Relaxed structures from a DFT study of Si substituting for Ru at the Σ7 (321)[-111] symmetric tilt grain boundary in CsCl-type RuAl

They can include metastable forms and reference structures, such as a clean host or a free molecule. Learned potentials proposed many of the starting structures, and made any amorphous part.

A periodic cell (Al90Ru89Si), relaxed in r2SCAN with the first 24 atoms held:
180
Lattice="8.6113 -6.4441 0 6.889 6.4441 0 0 0 24.3946" pbc="T T T"
Ru 3.424 -1.049 1.202
Ru 8.591 -1.049 1.202
Ru 13.757 -1.049 1.202
Al 6.037 -1.088 1.291
Al 11.203 -1.088 1.291
Al 7.759 5.356 1.291
Al 5.936 -0.895 22.916
Al 11.103 -0.895 22.916
Al 7.659 5.549 22.916
Ru 3.324 -0.909 22.984
Ru 8.491 -0.909 22.984
Ru 13.658 -0.909 22.984
Al 4.276 -3.051 24.081
Al 9.443 -3.051 24.081
Al 5.999 3.393 24.081
Ru 6.864 -3.088 24.207
Ru 12.03 -3.088 24.207
Ru 8.586 3.356 24.207
Al 7.646 -5.486 24.324
Al 4.201 0.958 24.324
Al 9.368 0.958 24.324
Ru 1.652 1.001 24.379
Ru 6.818 1.001 24.379
Ru 11.985 1.001 24.379
Ru 8.759 -5.131 2.075
Ru 5.313 1.31 2.073
Ru 10.482 1.311 2.079
Al 2.763 1.302 2.192
Al 7.929 1.305 2.185
Al 13.098 1.311 2.188
Ru 5.099 -2.88 2.71
Ru 10.267 -2.882 2.704
Ru 6.821 3.562 2.707
Al 7.689 -2.843 2.768
Al 4.238 3.591 2.752
Al 9.41 3.596 2.763
Al 9.497 -0.553 3.637
Ru 1.742 -0.547 3.633
Al 4.336 -0.544 3.647
Ru 6.9 -0.545 3.628
Ru 12.073 -0.543 3.623
Al 14.669 -0.543 3.628
Ru 6.966 -4.652 4.468
Al 9.56 -4.666 4.484
Ru 3.518 1.78 4.47
Al 6.105 1.763 4.483
Ru 8.687 1.781 4.459
Al 11.278 1.777 4.492
Ru 3.451 -2.378 5.186
Al 6.02 -2.381 5.178
Ru 8.622 -2.387 5.194
Al 11.182 -2.394 5.162
Ru 5.168 4.058 5.159
Al 7.741 4.051 5.166
Ru 5.2 -0.071 6.043
Al 7.79 -0.078 6.01
Ru 10.377 -0.077 6.011
Al 12.974 -0.054 6.008
Ru 6.94 6.379 5.996
Al 2.64 -0.07 6.057
Ru 6.944 2.221 6.839
Al 7.846 -4.218 6.892
Ru 10.402 -4.23 6.867
Al 4.373 2.213 6.882
Al 9.549 2.232 6.853
Ru 12.128 2.233 6.861
Ru 12.11 -1.895 7.541
Al 6.059 4.54 7.485
Al 4.334 -1.9 7.56
Ru 6.949 -1.932 7.584
Al 9.518 -1.935 7.566
Ru 8.638 4.522 7.582
Al 0.888 0.341 8.386
Al 6.073 0.377 8.42
Ru 8.672 0.367 8.399
Al 11.244 0.357 8.395
Ru 13.854 0.38 8.433
Ru 3.451 0.392 8.592
Al 11.403 -3.641 9.144
Al 6.234 -3.728 9.244
Al 7.919 2.677 9.185
Ru 10.513 2.696 9.256
Ru 5.312 2.77 9.262
Ru 8.865 -3.813 9.423
Al 2.474 -1.624 9.9
Al 7.695 -1.501 9.907
Al 12.801 -1.419 9.905
Ru 6.787 4.876 9.937
Ru 5.154 -1.527 9.956
Ru 10.293 -1.509 9.989
Al 9.589 0.949 10.702
Al 4.605 1.031 10.746
Al 7.764 -5.501 10.765
Ru 7.062 0.998 10.807
Ru 12.126 1.031 10.821
Si 1.988 1.278 10.996
Ru 3.362 -0.703 11.934
Ru 3.396 3.108 12.007
Ru 6.863 -3.303 12.103
Al 4.282 -3.158 12.14
Al 6.041 -0.893 12.101
Ru 8.606 -0.876 12.117
Al 11.235 -0.897 12.132
Ru 13.794 -0.923 12.126
Al 6.03 3.128 12.139
Ru 8.603 3.118 12.081
Al 7.753 5.512 12.071
Al 9.418 -3.207 12.411
Ru 1.667 1.058 13.369
Ru 6.886 1.05 13.421
Ru 12.059 1.076 13.41
Al 7.718 -5.387 13.514
Al 4.27 1.02 13.524
Al 9.459 1.052 13.492
Ru 5.044 -1.36 14.234
Al 2.48 -1.326 14.234
Al 7.596 -1.334 14.338
Ru 10.222 -1.332 14.289
Ru 6.783 5.101 14.261
Al 12.773 -1.307 14.362
Ru 5.19 2.86 14.897
Al 7.796 2.851 14.949
Ru 10.367 2.851 14.904
Al 6.061 -3.59 14.977
Ru 8.614 -3.575 14.955
Al 11.214 -3.606 14.959
Al 0.81 0.541 15.809
Ru 3.387 0.536 15.815
Al 5.96 0.519 15.817
Ru 8.564 0.537 15.816
Al 11.146 0.533 15.835
Ru 13.736 0.54 15.833
Al 4.228 -1.768 16.646
Ru 8.553 4.673 16.605
Ru 6.81 -1.774 16.651
Al 9.387 -1.77 16.675
Ru 11.982 -1.787 16.652
Al 5.955 4.668 16.659
Al 7.733 -4.051 17.38
Ru 10.308 -4.062 17.383
Al 4.293 2.384 17.354
Ru 6.86 2.378 17.363
Al 9.454 2.394 17.354
Ru 12.023 2.383 17.378
Ru 8.564 -6.365 18.201
Al 2.532 0.074 18.201
Ru 5.115 0.08 18.205
Al 7.701 0.08 18.205
Ru 10.282 0.083 18.21
Al 12.866 0.077 18.212
Ru 3.378 -2.225 19.035
Al 5.948 -2.228 19.044
Al 11.115 -2.226 19.048
Ru 5.102 4.216 19.039
Al 7.677 4.216 19.017
Ru 8.544 -2.224 19.05
Ru 6.86 -4.508 19.774
Al 9.449 -4.521 19.762
Ru 3.418 1.936 19.767
Al 6.008 1.926 19.757
Ru 8.582 1.94 19.764
Al 11.171 1.926 19.763
Ru 1.668 -0.382 20.587
Al 4.26 -0.363 20.593
Ru 6.835 -0.378 20.591
Al 9.428 -0.359 20.595
Ru 12.002 -0.379 20.594
Al 14.595 -0.362 20.59
Al 4.176 3.741 21.446
Al 9.343 3.741 21.443
Ru 5.05 -2.69 21.467
Al 7.619 -2.704 21.451
Ru 10.217 -2.693 21.469
Ru 6.774 3.755 21.46
Al 2.621 1.487 22.093
Al 7.786 1.493 22.094
Al 12.953 1.49 22.098
Ru 8.631 -4.945 22.175
Ru 5.186 1.503 22.174
Ru 10.35 1.502 22.175

A periodic cell (Al90Ru89Si), relaxed in r2SCAN with the first 24 atoms held:
180
Lattice="8.6113 -6.4441 0 6.889 6.4441 0 0 0 24.3946" pbc="T T T"
Ru 3.424 -1.049 1.202
Ru 8.591 -1.049 1.202
Ru 13.757 -1.049 1.202
Al 6.037 -1.088 1.291
Al 11.203 -1.088 1.291
Al 7.759 5.356 1.291
Al 5.936 -0.895 22.916
Al 11.103 -0.895 22.916
Al 7.659 5.549 22.916
Ru 3.324 -0.909 22.984
Ru 8.491 -0.909 22.984
Ru 13.658 -0.909 22.984
Al 4.276 -3.051 24.081
Al 9.443 -3.051 24.081
Al 5.999 3.393 24.081
Ru 6.864 -3.088 24.207
Ru 12.03 -3.088 24.207
Ru 8.586 3.356 24.207
Al 7.646 -5.486 24.324
Al 4.201 0.958 24.324
Al 9.368 0.958 24.324
Ru 1.652 1.001 24.379
Ru 6.818 1.001 24.379
Ru 11.985 1.001 24.379
Ru 8.757 -5.132 2.074
Ru 5.314 1.314 2.077
Ru 10.476 1.314 2.075
Al 2.763 1.308 2.184
Al 7.928 1.309 2.184
Al 13.094 1.308 2.181
Ru 5.095 -2.879 2.705
Ru 10.263 -2.882 2.705
Ru 6.819 3.563 2.711
Al 7.684 -2.849 2.756
Al 4.241 3.595 2.762
Al 9.407 3.597 2.765
Ru 1.739 -0.545 3.621
Al 4.332 -0.549 3.634
Ru 6.905 -0.544 3.62
Al 9.501 -0.543 3.634
Ru 12.074 -0.545 3.62
Al 14.669 -0.546 3.636
Ru 6.959 -4.661 4.454
Al 9.547 -4.68 4.484
Ru 3.516 1.777 4.463
Al 6.107 1.77 4.492
Ru 8.681 1.782 4.463
Al 11.271 1.773 4.483
Al 11.18 -2.391 5.145
Ru 3.45 -2.383 5.184
Al 6.017 -2.389 5.157
Ru 8.617 -2.382 5.171
Ru 5.176 4.061 5.182
Al 7.742 4.054 5.17
Al 2.616 -0.086 6.019
Ru 5.201 -0.081 6.012
Al 7.783 -0.079 6.011
Ru 10.372 -0.071 6.013
Al 12.958 -0.071 6.003
Ru 6.929 6.357 6.02
Al 7.825 -4.212 6.844
Ru 10.397 -4.215 6.84
Ru 12.116 2.236 6.846
Al 4.385 2.225 6.864
Ru 6.951 2.23 6.861
Al 9.546 2.241 6.866
Al 9.483 -1.906 7.546
Ru 12.069 -1.932 7.533
Al 4.307 -1.921 7.568
Ru 6.9 -1.936 7.569
Al 6.039 4.524 7.586
Ru 8.611 4.51 7.602
Al 0.902 0.373 8.406
Ru 3.489 0.38 8.404
Al 6.062 0.37 8.397
Ru 8.659 0.394 8.393
Al 11.244 0.382 8.407
Ru 13.828 0.388 8.39
Ru 8.742 -3.712 9.237
Al 11.327 -3.736 9.224
Al 6.151 -3.75 9.257
Ru 5.267 2.711 9.307
Al 7.865 2.728 9.28
Ru 10.45 2.697 9.294
Al 12.839 -1.491 9.823
Al 2.533 -1.479 9.908
Al 7.716 -1.482 9.881
Ru 5.149 -1.506 9.974
Ru 10.332 -1.497 9.963
Ru 6.783 5 10.089
Al 7.892 -5.456 10.677
Al 4.406 0.892 10.718
Al 9.578 0.896 10.716
Ru 12.252 0.833 10.814
Ru 7.017 0.893 10.772
Ru 1.849 0.953 10.798
Al 9.546 -3.337 11.914
Al 6.117 2.988 11.889
Al 11.253 3.016 11.894
Ru 6.942 -3.385 12.036
Ru 8.651 3.095 12.037
Al 6.108 -0.965 12.132
Si 13.799 -1.048 12.114
Al 11.158 -0.931 12.137
Ru 3.587 3.223 12.074
Al 7.917 5.509 12.128
Ru 3.534 -0.995 12.177
Ru 8.607 -0.983 12.161
Ru 6.909 1.036 13.414
Ru 12.11 1.002 13.414
Ru 1.737 1.069 13.408
Al 7.775 -5.347 13.541
Al 4.298 1.071 13.487
Al 9.477 1.051 13.494
Ru 6.681 5.125 14.144
Ru 5.028 -1.327 14.29
Ru 10.226 -1.331 14.306
Al 2.405 -1.316 14.369
Al 7.596 -1.307 14.386
Al 12.748 -1.321 14.404
Ru 8.685 -3.55 14.935
Ru 5.217 2.87 14.896
Al 7.807 2.852 14.943
Ru 10.4 2.871 14.897
Al 6.09 -3.599 14.969
Al 11.264 -3.598 14.982
Al 0.813 0.527 15.816
Ru 3.413 0.536 15.816
Al 5.991 0.544 15.834
Ru 13.747 0.549 15.827
Ru 8.59 0.55 15.827
Al 11.166 0.551 15.832
Ru 8.524 4.66 16.636
Al 4.218 -1.772 16.684
Ru 6.815 -1.776 16.663
Al 9.396 -1.761 16.698
Ru 11.989 -1.779 16.68
Al 5.952 4.68 16.651
Al 7.752 -4.05 17.367
Ru 10.317 -4.066 17.379
Al 4.309 2.385 17.357
Ru 6.874 2.389 17.371
Al 9.477 2.397 17.353
Ru 12.041 2.391 17.388
Ru 8.572 -6.366 18.202
Al 2.542 0.077 18.203
Ru 5.126 0.082 18.212
Al 7.711 0.085 18.212
Ru 10.296 0.088 18.214
Al 12.881 0.087 18.216
Ru 3.376 -2.225 19.048
Ru 5.103 4.22 19.042
Al 7.67 4.219 19.047
Al 5.948 -2.226 19.056
Ru 8.544 -2.223 19.055
Al 11.114 -2.23 19.056
Ru 6.87 -4.505 19.775
Al 9.457 -4.52 19.762
Ru 3.423 1.936 19.769
Al 6.012 1.927 19.76
Ru 8.59 1.941 19.77
Al 11.179 1.929 19.767
Ru 1.674 -0.378 20.594
Al 4.265 -0.361 20.596
Ru 6.84 -0.375 20.595
Al 9.432 -0.357 20.596
Ru 12.008 -0.379 20.595
Al 14.6 -0.36 20.593
Al 4.178 3.741 21.448
Ru 5.052 -2.691 21.472
Al 7.621 -2.704 21.455
Ru 10.218 -2.691 21.471
Al 9.344 3.741 21.45
Ru 6.774 3.753 21.469
Al 2.624 1.492 22.096
Al 7.791 1.492 22.096
Al 12.957 1.49 22.097
Ru 8.634 -4.942 22.177
Ru 5.189 1.503 22.176
Ru 10.354 1.501 22.177

A periodic cell (Al90Ru89Si), relaxed in r2SCAN with the first 24 atoms held:
180
Lattice="8.6113 -6.4441 0 6.889 6.4441 0 0 0 24.3946" pbc="T T T"
Ru 3.424 -1.049 1.202
Ru 8.591 -1.049 1.202
Ru 13.757 -1.049 1.202
Al 6.037 -1.088 1.291
Al 11.203 -1.088 1.291
Al 7.759 5.356 1.291
Al 5.936 -0.895 22.916
Al 11.103 -0.895 22.916
Al 7.659 5.549 22.916
Ru 3.324 -0.909 22.984
Ru 8.491 -0.909 22.984
Ru 13.658 -0.909 22.984
Al 4.276 -3.051 24.081
Al 9.443 -3.051 24.081
Al 5.999 3.393 24.081
Ru 6.864 -3.088 24.207
Ru 12.03 -3.088 24.207
Ru 8.586 3.356 24.207
Al 7.646 -5.486 24.324
Al 4.201 0.958 24.324
Al 9.368 0.958 24.324
Ru 1.652 1.001 24.379
Ru 6.818 1.001 24.379
Ru 11.985 1.001 24.379
Ru 8.748 -5.111 2.074
Ru 5.305 1.336 2.074
Ru 10.468 1.335 2.074
Al 2.753 1.328 2.182
Al 7.92 1.334 2.182
Al 13.086 1.33 2.179
Ru 5.077 -2.857 2.717
Ru 10.244 -2.859 2.715
Ru 6.8 3.589 2.724
Al 7.667 -2.829 2.769
Al 4.224 3.616 2.773
Al 9.391 3.617 2.777
Ru 1.719 -0.517 3.626
Al 4.313 -0.515 3.637
Ru 6.884 -0.513 3.622
Al 9.481 -0.512 3.635
Ru 12.052 -0.515 3.62
Al 14.648 -0.514 3.641
Ru 6.928 -4.629 4.461
Al 9.519 -4.642 4.488
Ru 3.487 1.815 4.466
Al 6.078 1.805 4.494
Ru 8.65 1.819 4.471
Al 11.241 1.805 4.488
Ru 3.425 -2.343 5.192
Al 5.992 -2.349 5.167
Ru 8.591 -2.341 5.178
Al 11.159 -2.347 5.165
Ru 5.149 4.099 5.188
Al 7.72 4.096 5.19
Al 2.579 -0.039 6.02
Ru 5.164 -0.034 6.02
Al 7.749 -0.033 6.018
Ru 10.332 -0.031 6.015
Al 12.914 -0.038 6.013
Ru 6.891 6.41 6.025
Ru 10.358 -4.163 6.848
Al 7.781 -4.156 6.85
Al 4.342 2.28 6.872
Ru 6.911 2.277 6.865
Al 9.505 2.291 6.877
Ru 12.074 2.281 6.852
Al 4.276 -1.863 7.585
Ru 6.858 -1.87 7.574
Al 9.437 -1.863 7.558
Ru 12.032 -1.885 7.579
Al 6.003 4.575 7.573
Ru 8.6 4.577 7.613
Al 0.846 0.443 8.422
Ru 3.423 0.445 8.41
Al 5.999 0.422 8.406
Ru 8.604 0.446 8.412
Al 11.183 0.434 8.39
Ru 13.773 0.447 8.398
Al 6.102 -3.657 9.242
Ru 8.648 -3.659 9.254
Al 11.251 -3.678 9.264
Ru 5.227 2.775 9.31
Al 7.837 2.78 9.268
Ru 10.404 2.769 9.314
Al 7.638 -1.414 9.905
Al 12.816 -1.393 9.891
Al 2.507 -1.403 9.995
Ru 5.081 -1.432 10.003
Ru 10.264 -1.411 9.953
Ru 6.821 5.017 9.98
Al 7.754 -5.451 10.706
Al 4.301 0.965 10.696
Al 9.487 0.989 10.733
Ru 6.917 1.006 10.795
Ru 12.088 1.038 10.802
Ru 1.705 1.014 10.859
Al 9.413 -3.239 11.767
Al 4.283 -3.185 12.05
Al 6.02 3.13 12.003
Ru 6.865 -3.305 12.072
Al 6.058 -0.896 12.135
Ru 8.623 -0.894 12.142
Al 11.242 -0.889 12.105
Ru 13.799 -0.91 12.134
Ru 8.599 3.12 12.101
Ru 3.385 3.118 12.179
Al 7.756 5.516 12.162
Ru 3.388 -0.736 12.283
Si 1.996 1.291 13.239
Ru 7.041 1.04 13.408
Ru 12.103 1.072 13.397
Al 7.746 -5.437 13.455
Al 9.563 1.022 13.518
Al 4.588 1.081 13.462
Al 2.426 -1.533 14.338
Ru 5.116 -1.447 14.28
Al 7.653 -1.41 14.346
Ru 10.256 -1.41 14.254
Al 12.764 -1.337 14.339
Ru 6.746 4.958 14.302
Ru 8.815 -3.715 14.793
Ru 5.275 2.85 14.945
Al 6.189 -3.654 14.974
Al 7.876 2.754 15.034
Ru 10.472 2.789 14.962
Al 11.359 -3.553 15.076
Ru 3.406 0.492 15.623
Al 0.848 0.446 15.836
Al 6.034 0.477 15.806
Ru 8.638 0.467 15.833
Al 11.211 0.466 15.833
Ru 13.818 0.477 15.794
Ru 6.897 -1.832 16.648
Ru 8.589 4.627 16.643
Al 4.283 -1.795 16.669
Al 9.471 -1.833 16.666
Ru 12.063 -1.792 16.684
Al 6.01 4.639 16.743
Al 7.797 -4.112 17.341
Al 4.325 2.324 17.344
Ru 10.35 -4.122 17.358
Ru 6.894 2.327 17.389
Al 9.501 2.344 17.38
Ru 12.079 2.344 17.371
Ru 8.616 -6.392 18.229
Al 2.594 0.049 18.163
Ru 5.151 0.048 18.181
Al 7.743 0.041 18.215
Ru 10.331 0.042 18.216
Al 12.929 0.065 18.214
Ru 3.405 -2.251 19.04
Al 5.976 -2.253 19.039
Ru 8.575 -2.262 19.032
Al 11.138 -2.269 19.047
Al 7.699 4.176 19.044
Ru 5.122 4.182 19.067
Ru 6.896 -4.526 19.767
Al 9.488 -4.538 19.766
Ru 3.449 1.906 19.762
Al 6.034 1.891 19.767
Ru 8.616 1.907 19.777
Al 11.205 1.906 19.76
Ru 1.694 -0.404 20.579
Al 4.285 -0.385 20.585
Ru 6.853 -0.402 20.589
Al 9.444 -0.393 20.594
Ru 12.024 -0.401 20.591
Al 14.616 -0.383 20.601
Al 7.641 -2.713 21.445
Al 9.361 3.727 21.45
Ru 5.07 -2.707 21.472
Ru 10.238 -2.71 21.478
Al 4.19 3.721 21.461
Ru 6.792 3.736 21.474
Al 2.633 1.47 22.086
Al 7.798 1.474 22.094
Al 12.967 1.477 22.091
Ru 8.643 -4.955 22.176
Ru 5.196 1.488 22.177
Ru 10.366 1.487 22.173

A periodic cell (Al90Ru89Si), relaxed in r2SCAN with the first 24 atoms held:
180
Lattice="8.6113 -6.4441 0 6.889 6.4441 0 0 0 24.3946" pbc="T T T"
Ru 3.424 -1.049 1.202
Ru 8.591 -1.049 1.202
Ru 13.757 -1.049 1.202
Al 6.037 -1.088 1.291
Al 11.203 -1.088 1.291
Al 7.759 5.356 1.291
Al 5.936 -0.895 22.916
Al 11.103 -0.895 22.916
Al 7.659 5.549 22.916
Ru 3.324 -0.909 22.984
Ru 8.491 -0.909 22.984
Ru 13.658 -0.909 22.984
Al 4.276 -3.051 24.081
Al 9.443 -3.051 24.081
Al 5.999 3.393 24.081
Ru 6.864 -3.088 24.207
Ru 12.03 -3.088 24.207
Ru 8.586 3.356 24.207
Al 7.646 -5.486 24.324
Al 4.201 0.958 24.324
Al 9.368 0.958 24.324
Ru 1.652 1.001 24.379
Ru 6.818 1.001 24.379
Ru 11.985 1.001 24.379
Ru 8.76 -5.149 2.077
Ru 5.316 1.292 2.078
Ru 10.484 1.296 2.079
Al 2.765 1.289 2.186
Al 7.932 1.286 2.189
Al 13.099 1.293 2.186
Ru 5.111 -2.898 2.706
Ru 10.278 -2.899 2.702
Ru 6.833 3.543 2.697
Al 7.698 -2.864 2.757
Al 4.253 3.577 2.752
Al 9.42 3.578 2.755
Ru 1.75 -0.572 3.621
Al 4.345 -0.575 3.635
Ru 6.916 -0.573 3.627
Al 9.51 -0.574 3.632
Ru 12.083 -0.57 3.62
Al 14.677 -0.574 3.629
Ru 6.976 -4.69 4.458
Al 9.566 -4.703 4.482
Ru 3.533 1.75 4.456
Al 6.122 1.739 4.483
Al 11.29 1.741 4.487
Ru 8.699 1.751 4.461
Ru 3.473 -2.418 5.179
Al 6.044 -2.421 5.179
Ru 8.639 -2.414 5.181
Al 11.203 -2.423 5.155
Ru 5.194 4.028 5.172
Al 7.759 4.022 5.156
Al 2.636 -0.119 6.004
Ru 5.224 -0.118 6.016
Al 7.803 -0.123 6.015
Ru 10.386 -0.117 6.013
Al 12.969 -0.116 6.002
Ru 6.941 6.329 6.005
Ru 10.417 -4.257 6.842
Al 7.845 -4.245 6.849
Al 4.403 2.191 6.847
Ru 6.977 2.185 6.844
Al 9.569 2.185 6.856
Ru 12.141 2.187 6.854
Al 4.35 -1.973 7.57
Ru 6.944 -1.973 7.608
Al 9.517 -1.966 7.575
Ru 12.102 -1.976 7.555
Al 6.069 4.48 7.557
Ru 8.656 4.464 7.566
Al 0.924 0.32 8.38
Ru 3.522 0.33 8.382
Al 6.103 0.322 8.403
Ru 8.681 0.327 8.402
Al 11.256 0.316 8.396
Ru 13.847 0.341 8.381
Al 11.355 -3.786 9.227
Al 6.174 -3.787 9.262
Ru 8.741 -3.799 9.266
Ru 5.315 2.644 9.25
Ru 10.461 2.639 9.273
Al 7.903 2.657 9.251
Al 2.58 -1.534 9.887
Al 12.919 -1.538 9.871
Ru 10.375 -1.558 9.986
Ru 5.198 -1.542 9.979
Al 7.799 -1.536 9.99
Ru 6.907 4.905 9.962
Al 7.865 -5.609 10.704
Al 4.445 0.837 10.696
Al 9.602 0.802 10.725
Ru 1.875 0.861 10.749
Ru 7.066 0.847 10.79
Ru 12.198 0.847 10.786
Al 9.537 -3.417 11.805
Al 6.115 3.034 11.825
Al 11.252 3.035 11.797
Ru 3.541 3.028 11.885
Ru 6.929 -3.406 11.993
Ru 8.669 3.115 11.97
Al 6.145 -0.991 12.133
Al 7.816 5.491 12.12
Ru 3.505 -1.025 12.179
Al 11.275 -1.022 12.175
Ru 13.786 -1.044 12.17
Ru 8.777 -1.053 12.397
Ru 1.766 1.071 13.358
Ru 6.888 1.061 13.405
Ru 12.088 1.066 13.391
Al 9.445 1.177 13.42
Al 7.781 -5.363 13.483
Al 4.303 1.096 13.467
Ru 4.966 -1.278 14.277
Ru 6.782 5.171 14.288
Al 2.388 -1.276 14.385
Al 7.42 -1.266 14.401
Al 12.823 -1.23 14.393
Si 10.023 -1.232 14.508
Ru 8.72 -3.385 14.791
Ru 5.197 2.932 14.865
Ru 10.392 2.899 14.888
Al 6.072 -3.559 14.969
Al 11.269 -3.631 14.953
Al 7.792 2.864 14.969
Ru 8.659 0.502 15.754
Al 0.84 0.609 15.806
Ru 3.425 0.565 15.822
Al 5.989 0.601 15.833
Ru 13.771 0.615 15.81
Al 11.215 0.69 15.882
Ru 11.887 -1.711 16.553
Al 4.205 -1.743 16.698
Ru 6.795 -1.741 16.668
Al 5.923 4.708 16.665
Ru 8.525 4.692 16.659
Al 9.305 -1.771 16.847
Al 4.282 2.448 17.336
Al 7.747 -4.01 17.369
Ru 10.302 -4.023 17.358
Ru 6.853 2.419 17.374
Al 9.458 2.414 17.351
Ru 12.043 2.442 17.414
Ru 8.554 -6.331 18.192
Al 2.526 0.111 18.207
Ru 5.111 0.125 18.208
Al 7.7 0.119 18.205
Ru 10.28 0.117 18.206
Al 12.861 0.109 18.2
Al 11.103 -2.196 19.038
Ru 5.074 4.249 19.022
Al 7.65 4.248 19.045
Ru 3.358 -2.201 19.056
Al 5.928 -2.184 19.07
Ru 8.515 -2.209 19.117
Ru 6.855 -4.484 19.777
Al 9.447 -4.51 19.757
Al 11.162 1.944 19.773
Ru 3.405 1.962 19.764
Al 5.992 1.955 19.761
Ru 8.57 1.966 19.767
Ru 1.665 -0.361 20.596
Ru 6.833 -0.352 20.6
Ru 12.002 -0.365 20.594
Al 4.256 -0.335 20.593
Al 9.432 -0.326 20.6
Al 14.589 -0.344 20.582
Al 4.167 3.753 21.437
Ru 5.036 -2.678 21.474
Al 7.596 -2.703 21.488
Ru 10.205 -2.68 21.469
Ru 6.759 3.771 21.462
Al 9.328 3.751 21.452
Al 2.623 1.505 22.096
Al 7.785 1.509 22.099
Al 12.95 1.494 22.098
Ru 8.632 -4.938 22.178
Ru 5.183 1.513 22.178
Ru 10.349 1.516 22.183
